Relaxed structures: Fm-3m SrO(100) on R-3m Sr3V2O8(01-12)

6 cells of SrO(100) on 2 of Sr3V2O8(01-12), with [011] along [01-1-1]; the film is strained by +2.2% and +2.1% in the plane and −0.9% along its normal. The learned potential PET-MAD placed the film on the substrate, for up to three pairs of terminations. DFT then relaxed up to 6 Å on each side of the interface, with the rest of the substrate held and the rest of the film rigid, and the same atoms of each slab alone.

The interface (122 O, 72 Sr and 20 V atoms), relaxed in r2SCAN+rVV10:
214
Lattice="0 7.4446 0 -11.1574 0 0 0 0 53.76" pbc="T T F"
O -8.798 3.59 7.286
O -3.219 3.59 7.286
Sr -11.07 2.87 7.932
Sr -5.492 2.87 7.932
O -8.986 6.241 8.055
O -3.407 6.241 8.055
V -8.486 4.713 8.512
V -2.908 4.713 8.512
O -6.812 4.606 9.06
O -1.233 4.606 9.06
O -6.856 1.287 9.326
O -1.277 1.287 9.326
O -9.762 1.446 9.445
O -4.183 1.446 9.445
Sr -10.905 6.611 9.638
Sr -5.327 6.611 9.638
O -9.599 4.33 9.803
O -4.02 4.33 9.803
V -8.289 1.159 10.26
V -2.71 1.159 10.26
O -8.42 7.092 11.038
O -2.842 7.092 11.038
Sr -11.125 2.867 11.282
Sr -5.547 2.867 11.282
O -8.168 2.358 11.482
O -2.589 2.358 11.482
O -5.645 5.378 11.823
O -0.067 5.378 11.823
Sr -8.352 4.876 12.069
Sr -2.774 4.876 12.069
O -11.12 0.682 12.298
O -5.542 0.682 12.298
V -5.579 6.603 13.023
V 0 6.603 13.023
O -9.762 3.368 13.682
O -6.974 3.368 13.682
O -4.183 3.368 13.682
O -1.395 3.368 13.682
Sr -8.368 1.174 13.842
Sr -2.789 1.174 13.842
O -9.762 6.424 14.003
O -6.974 6.424 14.003
O -4.183 6.424 14.003
O -1.395 6.424 14.003
V -5.579 3.189 14.661
V 0 3.189 14.661
O -5.579 1.658 15.396
O 0 1.658 15.396
Sr -8.368 4.953 15.601
Sr -2.789 4.953 15.601
O -5.579 4.414 15.861
O 0 4.414 15.861
O -8.368 0.024 16.179
O -2.789 0.024 16.179
Sr -5.579 6.93 16.439
Sr 0 6.93 16.439
O -8.368 2.78 16.644
O -2.789 2.78 16.644
V -8.368 1.248 17.379
V -2.789 1.248 17.379
O -9.764 5.458 18.038
O -6.973 5.458 18.038
O -4.185 5.458 18.038
O -1.394 5.458 18.038
Sr -5.579 3.264 18.198
Sr 0 3.264 18.198
O -9.764 1.07 18.358
O -6.973 1.07 18.358
O -4.185 1.07 18.358
O -1.394 1.07 18.358
V -8.368 5.28 19.017
V -2.789 5.28 19.017
O -8.368 3.748 19.752
O -2.789 3.748 19.752
Sr -5.579 7.043 19.957
Sr 0 7.043 19.957
O -8.368 6.504 20.217
O -2.789 6.504 20.217
O -5.579 2.114 20.535
O 0 2.114 20.535
Sr -8.368 1.576 20.795
Sr -2.789 1.576 20.795
O -5.579 4.87 21
O 0 4.87 21
V -5.579 3.339 21.735
V 0 3.339 21.735
O -9.762 0.104 22.393
O -6.974 0.104 22.393
O -4.183 0.104 22.393
O -1.395 0.104 22.393
Sr -8.368 5.354 22.554
Sr -2.789 5.354 22.554
O -9.762 3.16 22.714
O -6.974 3.16 22.714
O -4.183 3.16 22.714
O -1.395 3.16 22.714
V -5.579 7.37 23.373
V 0 7.37 23.373
O -11.15 5.825 24.036
O -5.631 5.867 24.154
Sr -8.368 1.589 24.295
Sr -2.844 1.694 24.307
O -5.582 1.176 24.529
O -11.003 1.122 24.618
O -2.865 4.176 24.908
O -8.589 4.116 24.971
Sr -0.04 3.692 25.09
Sr -5.662 3.635 25.229
O -2.694 6.904 25.164
O -8.408 6.825 25.509
V -2.779 5.458 26.041
V -8.427 5.276 26.234
O -7.398 1.949 26.552
O -1.391 2.126 26.631
Sr -5.832 7.318 26.662
O -4.235 1.948 26.846
O -1.31 5.241 26.895
Sr -11.146 7.417 26.88
O -6.899 5.013 26.955
O -4.202 5.395 26.982
O -9.813 5.158 27.243
V -2.725 1.772 27.676
O -9.778 1.744 28.21
V -8.009 1.691 28.151
O -2.419 0.267 28.354
O -7.32 0.196 28.599
Sr -0.307 3.799 28.605
Sr -5.09 3.932 28.674
O -2.709 3.021 28.843
O -7.298 2.9 29.089
O -0.67 4.554 30.902
Sr -2.695 6.641 30.943
O -4.675 4.621 30.963
Sr -6.553 6.54 31.107
O -4.536 0.931 31.307
O -0.812 0.908 31.323
Sr -9.957 2.66 31.309
Sr -2.659 2.685 31.27
Sr -10.065 6.492 31.252
Sr -6.495 2.654 31.387
O -8.321 4.688 31.431
O -8.302 0.868 31.49
Sr -4.547 4.647 33.703
Sr -0.823 4.617 33.725
O -2.68 6.434 33.659
Sr -4.536 0.849 33.762
Sr -0.828 0.865 33.763
O -10.136 2.749 33.768
O -6.39 2.754 33.819
O -2.679 2.802 33.75
Sr -8.253 4.627 33.81
O -10.167 6.455 33.767
O -6.376 6.472 33.753
Sr -8.26 0.844 33.862
O -8.261 0.884 36.318
O -4.542 0.884 36.318
O -0.823 0.884 36.318
Sr -10.121 2.745 36.318
Sr -6.402 2.745 36.318
Sr -2.683 2.745 36.318
O -8.261 4.606 36.318
O -4.542 4.606 36.318
O -0.823 4.606 36.318
Sr -10.121 6.468 36.318
Sr -6.402 6.468 36.318
Sr -2.683 6.468 36.318
Sr -8.261 0.884 38.869
Sr -4.542 0.884 38.869
Sr -0.823 0.884 38.869
O -10.121 2.745 38.869
O -6.402 2.745 38.869
O -2.683 2.745 38.869
Sr -8.261 4.606 38.869
Sr -4.542 4.606 38.869
Sr -0.823 4.606 38.869
O -10.121 6.468 38.869
O -6.402 6.468 38.869
O -2.683 6.468 38.869
O -8.261 0.884 41.42
O -4.542 0.884 41.42
O -0.823 0.884 41.42
Sr -10.121 2.745 41.42
Sr -6.402 2.745 41.42
Sr -2.683 2.745 41.42
O -8.261 4.606 41.42
O -4.542 4.606 41.42
O -0.823 4.606 41.42
Sr -10.121 6.468 41.42
Sr -6.402 6.468 41.42
Sr -2.683 6.468 41.42
Sr -8.26 0.887 43.974
Sr -4.54 0.887 43.974
Sr -0.821 0.887 43.974
O -10.124 2.745 43.977
O -6.405 2.745 43.977
O -2.686 2.745 43.977
Sr -8.26 4.609 43.974
Sr -4.54 4.609 43.974
Sr -0.821 4.609 43.974
O -10.124 6.468 43.977
O -6.405 6.468 43.977
O -2.686 6.468 43.977
O -8.263 0.878 46.429
O -4.544 0.878 46.429
O -0.825 0.878 46.429
O -8.263 4.6 46.429
O -4.544 4.6 46.429
O -0.825 4.6 46.429
Sr -10.122 2.746 46.489
Sr -6.403 2.746 46.489
Sr -2.684 2.746 46.489
Sr -10.122 6.468 46.489
Sr -6.403 6.468 46.489
Sr -2.684 6.468 46.489

The strained slab of Fm-3m SrO(100) alone (42 O and 42 Sr atoms), relaxed in r2SCAN+rVV10:
84
Lattice="0 7.4446 0 -11.1574 0 0 0 0 28.8" pbc="T T F"
O -8.245 0.858 6.844
O -4.526 0.858 6.844
O -0.807 0.858 6.844
Sr -10.105 2.723 6.792
Sr -6.386 2.723 6.792
Sr -2.667 2.723 6.792
O -8.245 4.58 6.844
O -4.526 4.58 6.844
O -0.807 4.58 6.844
Sr -10.105 6.445 6.792
Sr -6.386 6.445 6.792
Sr -2.667 6.445 6.792
Sr -8.245 0.861 9.305
Sr -4.526 0.861 9.305
Sr -0.807 0.861 9.305
O -10.105 2.722 9.28
O -6.386 2.722 9.28
O -2.667 2.722 9.28
Sr -8.245 4.583 9.305
Sr -4.526 4.583 9.305
Sr -0.807 4.583 9.305
O -10.105 6.445 9.28
O -6.386 6.445 9.28
O -2.667 6.445 9.28
O -8.245 0.861 11.849
O -4.525 0.861 11.849
O -0.806 0.861 11.849
Sr -10.104 2.722 11.849
Sr -6.385 2.722 11.849
Sr -2.666 2.722 11.849
O -8.245 4.583 11.849
O -4.525 4.583 11.849
O -0.806 4.583 11.849
Sr -10.104 6.445 11.849
Sr -6.385 6.445 11.849
Sr -2.666 6.445 11.849
Sr -8.245 0.861 14.4
Sr -4.525 0.861 14.4
Sr -0.806 0.861 14.4
O -10.104 2.722 14.4
O -6.385 2.722 14.4
O -2.666 2.722 14.4
Sr -8.245 4.583 14.4
Sr -4.525 4.583 14.4
Sr -0.806 4.583 14.4
O -10.104 6.445 14.4
O -6.385 6.445 14.4
O -2.666 6.445 14.4
O -8.245 0.861 16.952
O -4.525 0.861 16.952
O -0.806 0.861 16.952
Sr -10.104 2.722 16.952
Sr -6.385 2.722 16.952
Sr -2.666 2.722 16.952
O -8.245 4.583 16.952
O -4.525 4.583 16.952
O -0.806 4.583 16.952
Sr -10.104 6.445 16.952
Sr -6.385 6.445 16.952
Sr -2.666 6.445 16.952
Sr -8.243 0.864 19.505
Sr -4.524 0.864 19.505
Sr -0.805 0.864 19.505
O -10.108 2.722 19.509
O -6.388 2.722 19.509
O -2.669 2.722 19.509
Sr -8.243 4.586 19.505
Sr -4.524 4.586 19.505
Sr -0.805 4.586 19.505
O -10.108 6.445 19.509
O -6.388 6.445 19.509
O -2.669 6.445 19.509
O -8.247 0.855 21.961
O -4.527 0.855 21.961
O -0.808 0.855 21.961
Sr -10.105 2.723 22.02
Sr -6.386 2.723 22.02
Sr -2.667 2.723 22.02
O -8.247 4.577 21.961
O -4.527 4.577 21.961
O -0.808 4.577 21.961
Sr -10.105 6.445 22.02
Sr -6.386 6.445 22.02
Sr -2.667 6.445 22.02
